Relaxed structures: amorphous Fe72B22Cr6

A learned potential made each cell by melting and quenching, and DFT then relaxed it at 0 K.

A cell of the glass, with its volume free (22 B, 6 Cr and 72 Fe atoms), relaxed in r2SCAN:
100
Lattice="10.1512 0 0 0 10.1512 0 0 0 10.1512" pbc="T T T"
Fe 8.396 9.492 0.053
B 0.677 1.7 0.234
Fe 7.119 2.877 0.187
B 8.57 5.647 0.247
Fe 0.708 9.618 0.23
Fe 2.891 7.596 0.425
Fe 9.531 3.576 0.503
Fe 10.021 7.284 0.851
Fe 7.331 7.574 0.947
Fe 1.844 5.19 1.03
B 7.67 1.149 1.168
Fe 5.434 3.957 1.418
Fe 5.312 8.871 1.497
B 1.531 0.88 1.652
Fe 5.599 1.282 1.731
Fe 3.513 2.5 1.684
Fe 4.816 6.37 1.658
B 9.386 9.022 1.83
Fe 9.592 1.091 1.905
Fe 3.321 9.976 1.883
Fe 1.279 2.93 2.01
Fe 7.42 5.534 2.048
Fe 9.837 5.313 2.153
Fe 7.45 9.598 2.33
Fe 7.606 3.148 2.401
B 3.572 7.918 2.37
Cr 1.235 8.917 2.48
B 9.608 3.337 2.654
Fe 1.83 6.749 2.839
Fe 3.39 4.642 2.861
Fe 8.88 7.478 3.189
B 3.877 1.18 3.252
Fe 6 7.625 3.424
B 3.982 6.658 3.592
Cr 5.81 5.052 3.742
Fe 1.735 0.797 3.805
Cr 7.554 1.391 3.801
Fe 5.273 2.743 3.769
B 2.872 2.757 3.779
Fe 9.402 9.765 3.883
Fe 5.539 10.06 3.873
Fe 1.245 4.264 3.996
Fe 3.488 8.806 4.205
Cr 9.941 2.157 4.263
Fe 8.53 4.32 4.304
B 7.514 8.761 4.343
Fe 0.017 6.182 4.826
Fe 7.501 6.516 4.937
Fe 1.088 8.414 4.875
Fe 2.469 6.296 5.029
Fe 3.858 1.527 5.233
Fe 3.684 4.142 5.369
Fe 4.935 6.454 5.546
B 7.912 10.045 5.492
B 10.071 3.809 5.671
B 4.489 9.785 5.727
Fe 6.21 1.212 5.777
Fe 1.615 2.456 5.754
Fe 6.606 4.179 5.933
Fe 10.054 0.403 5.999
Fe 6.145 8.599 6.03
Fe 8.838 8.16 6.122
Fe 8.408 2.461 6.246
Fe 2.45 0.147 6.298
B 5.024 2.853 6.274
Fe 3.241 8.07 6.586
Fe 8.978 5.31 6.706
Fe 1.51 4.711 6.753
B 3.373 5.867 6.815
B 0.984 9.003 6.816
Fe 0.686 7.012 7.151
Fe 6.802 6.378 7.259
Fe 7.649 0.162 7.523
Fe 3.247 2.488 7.532
Fe 5.024 0.252 7.582
B 9.352 1.238 7.626
Fe 4.883 4.571 7.624
Fe 10.087 3.213 7.844
Fe 6.417 2.449 7.905
B 3.149 0.529 8.235
Fe 1.126 1.055 8.234
Fe 4.562 7.063 8.251
Fe 9.735 9.199 8.286
Fe 2.159 8.867 8.529
Fe 7.92 4.339 8.6
Cr 2.419 6.131 8.638
Fe 6.628 8.425 8.689
Fe 8.662 7.049 8.766
Fe 0.135 5.355 9.124
B 0.797 7.484 9.227
B 5.751 3.97 9.351
Fe 8.92 1.511 9.484
Cr 1.952 3.452 9.463
Fe 4.602 2.287 9.581
Fe 4.294 9.421 9.589
Fe 6.43 0.548 9.696
Fe 6.432 5.833 9.727
Fe 3.999 5.005 10.02
Fe 2.632 1.003 10.084
B 5.282 7.527 10.123

A cell of the glass, with its volume free (22 B, 6 Cr and 72 Fe atoms), relaxed in r2SCAN:
100
Lattice="10.1885 0 0 0 10.1885 0 0 0 10.1885" pbc="T T T"
Fe 6.109 8.56 0.067
Fe 3.125 2.344 0.213
Fe 7.569 5.342 0.168
B 4.11 7.752 0.303
Fe 9.172 1.162 0.398
B 3.703 4.431 0.428
Fe 1.41 4.845 0.474
Fe 5.271 0.919 0.918
Fe 2.091 8.425 0.944
Fe 9.545 8.791 1.107
Fe 9.378 3.755 1.285
B 5.347 6.96 1.271
Fe 9.576 6.284 1.433
Fe 5.68 4.91 1.627
Fe 7.108 2.604 1.655
Fe 3.374 6.248 1.675
Cr 1.114 2.508 1.786
B 2.754 3.979 1.829
Fe 7.286 10.111 1.794
Fe 7.276 7.427 2.018
Fe 4.5 2.892 2.075
Fe 4.613 8.877 2.089
Fe 0.884 0.041 2.194
Fe 3.171 0.887 2.467
Fe 9.206 1.311 2.846
B 3.988 4.717 2.945
B 2.567 9.18 2.865
B 8.568 3.225 2.992
Fe 7.651 5.007 2.982
Fe 1.533 5.25 3.044
Fe 0.796 7.753 2.957
Fe 5.576 1.061 3.262
Fe 5.362 6.496 3.39
Fe 8.89 9.019 3.365
Fe 2.981 7.474 3.734
B 0.964 1.537 3.787
Cr 2.709 3.086 3.892
Fe 6.324 8.989 3.869
B 7.65 0.437 3.996
Fe 5.513 3.789 4.066
Fe 9.634 6.018 4.074
Fe 10.187 3.504 4.17
Fe 7.554 2.506 4.482
Fe 7.616 7.06 4.504
Fe 4.049 9.516 4.533
Cr 1.42 9.733 4.521
Fe 3.523 5.472 4.727
B 9.884 8.093 4.91
B 4.503 7.33 5.141
Fe 9.37 1.062 5.273
Fe 3.935 1.521 5.351
Fe 1.296 6.77 5.397
Fe 6.182 0.803 5.484
Fe 7.941 4.667 5.578
Cr 8.038 9.138 5.707
Fe 1.581 1.84 5.781
Fe 1.74 4.392 5.832
Fe 5.832 5.73 5.778
B 6.199 3.288 5.964
B 10.002 5.171 6.014
B 2.609 0.095 6.264
Fe 4.09 3.667 6.276
Fe 3.038 8.263 6.302
Fe 5.779 8.317 6.323
B 7.379 7.076 6.515
Fe 9.848 3.219 6.647
Fe 0.293 9.345 6.579
Fe 9.336 7.016 6.732
Fe 7.77 2.27 7.08
Fe 3.737 6.065 7.124
B 6.861 0.178 7.232
B 8.657 0.237 7.298
Fe 4.517 10.116 7.334
B 1.583 3.106 7.51
Fe 5.452 2.096 7.571
Fe 6.101 4.377 7.837
Fe 8.576 4.943 7.844
Fe 1.331 7.41 7.769
Fe 0.171 1.246 7.908
Fe 2.832 1.6 8.009
Fe 0.889 5.067 8.007
Fe 7.694 8.692 8.122
Fe 2.121 9.499 8.21
Fe 6.76 6.592 8.347
Fe 4.615 7.979 8.436
Fe 3.269 4.054 8.559
Fe 9.872 9.204 8.956
B 4.62 1.292 9.195
Fe 9.649 6.794 9.231
Fe 6.853 0.794 9.269
Fe 8.194 3.042 9.313
Fe 0.66 2.987 9.4
Cr 2.523 6.535 9.431
B 9.638 4.785 9.701
Fe 4.898 5.842 9.677
Cr 5.594 3.217 9.923
Fe 3.698 9.82 9.907
Fe 1.369 0.586 10.123
B 8.058 7.669 10.113
B 8.024 9.491 10.101

A cell of the glass, with its volume free (22 B, 6 Cr and 72 Fe atoms), relaxed in r2SCAN:
100
Lattice="10.1417 0 0 0 10.1417 0 0 0 10.1417" pbc="T T T"
Fe 1.597 9.845 0.108
B 5.295 5.46 0.19
B 9.839 3.575 0.302
B 7.904 0.329 0.485
Cr 3.213 6.77 0.503
Fe 0.763 7.175 0.472
Fe 7.92 2.601 0.608
Fe 8.396 7.562 0.573
Cr 3.626 9.08 0.643
Fe 3.045 1.916 0.664
Fe 5.732 7.372 0.895
Fe 0.707 1.787 1.053
Fe 1.641 4.492 1.083
Cr 5.757 3.595 1.278
B 4.491 0.534 1.498
Fe 9.868 9.42 1.503
Fe 9.528 5.326 1.557
B 3.58 3.681 1.843
B 1.771 8.363 1.793
Fe 6.347 1.102 1.92
B 5.317 9.114 1.945
Fe 4.298 5.605 2.065
Fe 7.256 5.78 2.347
Fe 2.417 0.185 2.415
Fe 8.492 0.977 2.448
Fe 9.684 3.149 2.513
Fe 7.4 8.849 2.516
Fe 9.539 7.385 2.836
Fe 1.986 2.667 2.864
Fe 1.67 6.407 2.913
Fe 3.539 7.994 2.87
Cr 4.255 2.082 3.079
Fe 7.393 3.223 3.087
B 1.034 4.427 3.239
B 2.887 4.527 3.254
Fe 0.332 0.952 3.479
Fe 5.745 7.331 3.543
Fe 4.915 10.041 3.628
Fe 5.264 4.189 3.68
Fe 1.16 8.827 3.901
Fe 9.391 5.029 4.032
B 3.097 9.399 4.323
Fe 9.021 9.356 4.393
Fe 3.942 5.929 4.555
Cr 7.9 7.014 4.648
Fe 2.311 1.023 4.721
B 2.451 7.386 4.731
Fe 8.485 1.908 4.866
Fe 5.92 2.239 4.875
Fe 0.652 2.86 4.913
Fe 7.161 4.746 4.99
Fe 1.774 5.074 5.109
Fe 6.671 9.44 5.087
Fe 3.426 3.164 5.214
Fe 4.339 8.251 5.334
Fe 0.351 7.018 5.376
B 0.361 0.604 5.719
Fe 4.279 0.402 5.957
B 10.114 8.993 6.167
Fe 5.846 6.952 6.296
Fe 2.159 9.064 6.28
B 6.595 1.026 6.423
Fe 5.188 4.598 6.35
Fe 9.425 4.683 6.414
Fe 7.309 3.027 6.738
B 1.22 3.712 6.699
Fe 2.886 6.675 6.717
Fe 8.515 0.267 6.781
Fe 8.217 8.009 6.752
Fe 2.125 1.752 6.966
Fe 9.839 2.256 7.119
B 1.136 5.474 7.098
Cr 4.879 2.225 7.353
B 4.143 8.327 7.384
Fe 3.095 4.199 7.475
Fe 7.427 5.564 7.458
Fe 5.961 9.517 7.551
Fe 0.235 7.438 7.775
Fe 0.668 10.039 7.876
Fe 3.487 0.162 8.471
Fe 7.209 1.393 8.547
Fe 4.594 6.208 8.484
Fe 8.568 3.574 8.683
B 8.495 6.988 8.652
Fe 6.543 7.551 8.717
Fe 2.402 8.129 8.669
B 3.15 2.386 8.754
Fe 5.996 3.903 8.801
Fe 1.16 3.359 8.935
Fe 8.343 9.209 8.925
Fe 1.996 5.752 8.972
B 1.695 1.355 9.121
B 4.576 8.36 9.096
Fe 9.794 5.474 9.272
Fe 9.537 1.156 9.441
B 0.165 8.756 9.45
Fe 5.139 1.723 9.792
Fe 3.715 4.125 9.884
Fe 7.365 5.49 9.985
Fe 6.039 9.647 10.129

A cell of the glass, with its volume free (22 B, 6 Cr and 72 Fe atoms), relaxed in r2SCAN:
100
Lattice="10.1726 0 0 0 10.1726 0 0 0 10.1726" pbc="T T T"
Fe 3.858 1.061 0.009
Fe 2.819 6.22 0.06
Fe 5.918 0.059 0.215
Cr 8.101 1.685 0.212
Fe 0.283 5.363 0.252
Fe 6.51 7.769 0.355
Fe 1.72 1.755 0.623
Fe 5.609 5.323 0.575
B 8.884 8.238 0.606
B 2.118 9.602 0.595
Fe 9.961 0.062 0.944
Fe 0.705 7.585 1.134
Fe 8.312 6.257 1.333
B 4.753 7.109 1.274
Cr 1.828 4.06 1.572
Fe 4.438 2.801 1.734
Fe 9.45 3.672 1.782
Fe 7.688 9.554 1.758
Fe 3.008 7.964 1.968
B 1.977 6.148 2.123
Fe 3.434 0.377 2.243
Cr 6.088 1.272 2.198
Fe 6.944 3.871 2.244
Fe 3.947 5.298 2.194
Fe 8.427 1.677 2.606
Fe 5.298 8.823 2.675
Fe 1.293 9.55 2.683
Fe 0.655 1.783 2.814
Fe 6.272 6.438 2.825
Fe 9.178 8.072 2.827
Fe 0.119 5.692 2.888
B 9.421 10.149 3.054
B 8.204 5.326 3.186
Fe 2.812 2.715 3.334
B 0.828 3.829 3.417
B 3.168 8.971 3.785
Fe 4.964 3.871 3.891
Fe 1.529 7.357 3.979
Fe 2.508 5.015 4.087
Fe 4.831 1.401 4.242
Cr 9.079 3.724 4.298
Fe 4.161 7.09 4.263
Fe 7.426 9.98 4.289
Fe 7.04 2.334 4.4
Fe 2.39 0.64 4.584
Fe 9.566 1.282 4.756
Fe 6.903 4.893 4.815
Fe 8.902 6.538 4.801
Cr 0.104 9.118 4.958
Fe 1.266 2.886 5.157
Fe 4.79 9.366 5.197
Fe 6.426 7.233 5.302
B 8.207 8.428 5.329
Fe 0.511 5.214 5.427
B 6.245 0.836 5.752
Fe 3.497 2.834 5.842
Fe 4.418 5.108 5.889
B 7.925 3.385 6.001
Fe 2.537 8.857 6.007
Fe 2.467 6.43 6.174
B 4.704 1.114 6.414
B 2.193 4.359 6.364
Fe 0.982 0.897 6.512
Fe 8.12 1.306 6.538
Fe 5.911 3.067 6.458
B 6.16 5.687 6.685
B 8.285 7.406 6.733
B 3.028 0.931 6.786
Fe 6.728 9.191 6.778
Cr 9.91 3.197 6.89
Fe 8.249 5.282 6.886
Fe 0.27 7.289 6.917
Fe 4.604 7.39 7.074
Fe 9.063 9.362 7.086
B 0.927 9.256 7.37
Fe 4.319 9.715 7.831
Fe 1.955 2.742 7.979
Fe 0.979 5.224 7.983
Fe 6.767 7.139 8.046
Fe 3.39 5.008 8.063
Fe 6.352 0.98 8.2
Fe 4.26 2.192 8.164
Fe 7.88 3.021 8.197
Fe 2.452 7.796 8.29
Fe 5.847 4.625 8.402
Fe 9.813 1.033 8.533
B 9.303 4.629 8.586
Fe 2.169 0.177 8.66
B 5.939 8.866 8.774
Fe 8.969 6.832 9.053
B 0.923 6.89 9.237
Fe 0.291 8.813 9.262
Fe 7.995 9.44 9.296
Fe 0.074 3.118 9.599
B 1.888 4.204 9.571
B 7.097 6.037 9.629
Fe 5.997 2.779 10.035
Fe 3.777 3.716 9.953
Fe 8.001 4.351 10.1
Fe 4.052 8.62 10.07
